Relaxed structures: In0.875Ga0.125As/In0.6875Al0.3125P on In0.625Al0.375As(001)

Each layer is strained to the substrate's lattice, and an alloy is one quasirandom cell.

A superlattice of the two layers (Al6As24Ga3In39P24), relaxed in r2SCAN:
96
Lattice="8.3835 0 0 0 8.3835 0 0 0 35.077" pbc="T T T"
In 0.009 4.179 0.741
In 0.012 0.007 0.78
In 4.178 0.006 0.808
Ga 4.178 4.179 0.779
As 2.182 4.169 2.233
As 6.198 4.182 2.199
As 2.086 0.017 2.35
As 6.295 0.004 2.312
In 6.274 2.123 3.821
In 2.108 6.256 3.819
In 6.274 6.256 3.801
In 2.109 2.124 3.883
As 4.221 2.095 5.427
As 8.355 2.103 5.405
As 4.198 6.284 5.372
As 8.376 6.274 5.353
In 4.22 4.214 6.946
In 8.355 4.212 6.941
In 8.355 8.357 6.95
In 4.218 8.357 6.953
As 2.095 4.192 8.439
As 2.103 0 8.476
As 6.289 4.291 8.54
As 6.277 8.281 8.575
In 2.118 2.119 10.006
In 6.274 2.115 10.005
In 2.114 6.265 10.004
Ga 6.276 6.262 10.007
As 8.287 6.27 11.423
As 0.003 2.11 11.52
As 4.292 6.189 11.492
As 4.198 2.201 11.589
Ga 4.221 4.219 13
In 4.217 8.361 12.98
In 8.362 8.355 12.993
In 8.366 4.218 13.05
As 2.222 4.225 14.456
As 6.169 4.201 14.508
As 2.103 8.359 14.496
As 6.284 8.38 14.55
In 2.146 2.098 16.011
In 6.24 2.098 16.077
In 2.147 6.292 16.073
In 6.24 6.29 16.093
As 0.02 2.109 17.534
As 0.008 6.279 17.568
As 4.172 1.984 17.67
As 4.186 6.402 17.706
In 0.01 0.014 19.107
Al 4.184 0.013 19.143
In 0.012 4.182 19.104
In 4.182 4.182 19.097
P 2.207 0.01 20.497
P 6.18 0.021 20.469
P 2.099 4.187 20.547
P 6.286 4.175 20.516
In 6.25 6.288 21.919
In 2.135 2.098 21.994
In 6.25 2.1 21.982
In 2.137 6.289 21.973
P 8.362 6.298 23.333
P 8.38 2.09 23.389
P 4.196 2.202 23.509
P 4.219 6.183 23.455
Al 4.212 4.216 24.823
In 8.358 4.217 24.813
In 4.216 8.363 24.811
In 8.355 8.363 24.805
P 2.205 4.3 26.14
P 6.173 4.195 26.233
P 2.093 8.279 26.196
P 6.287 0 26.291
In 2.131 2.101 27.485
Al 6.253 2.094 27.492
Al 2.128 6.289 27.479
Al 6.256 6.291 27.485
P 8.278 2.106 28.745
P 8.382 6.276 28.651
P 4.194 6.391 28.764
P 4.299 1.994 28.858
In 4.214 4.216 30.152
In 8.359 4.217 30.156
Al 4.212 8.362 30.16
In 8.36 8.358 30.157
P 2.211 8.377 31.486
P 6.167 8.356 31.539
P 2.097 4.193 31.552
P 6.284 4.212 31.611
In 2.137 2.086 32.976
In 6.244 2.084 32.998
In 2.137 6.291 32.987
In 6.244 6.293 33.051
P 0.006 2.071 34.375
P 0.017 6.306 34.404
P 4.182 2.186 34.51
P 4.17 6.191 34.54
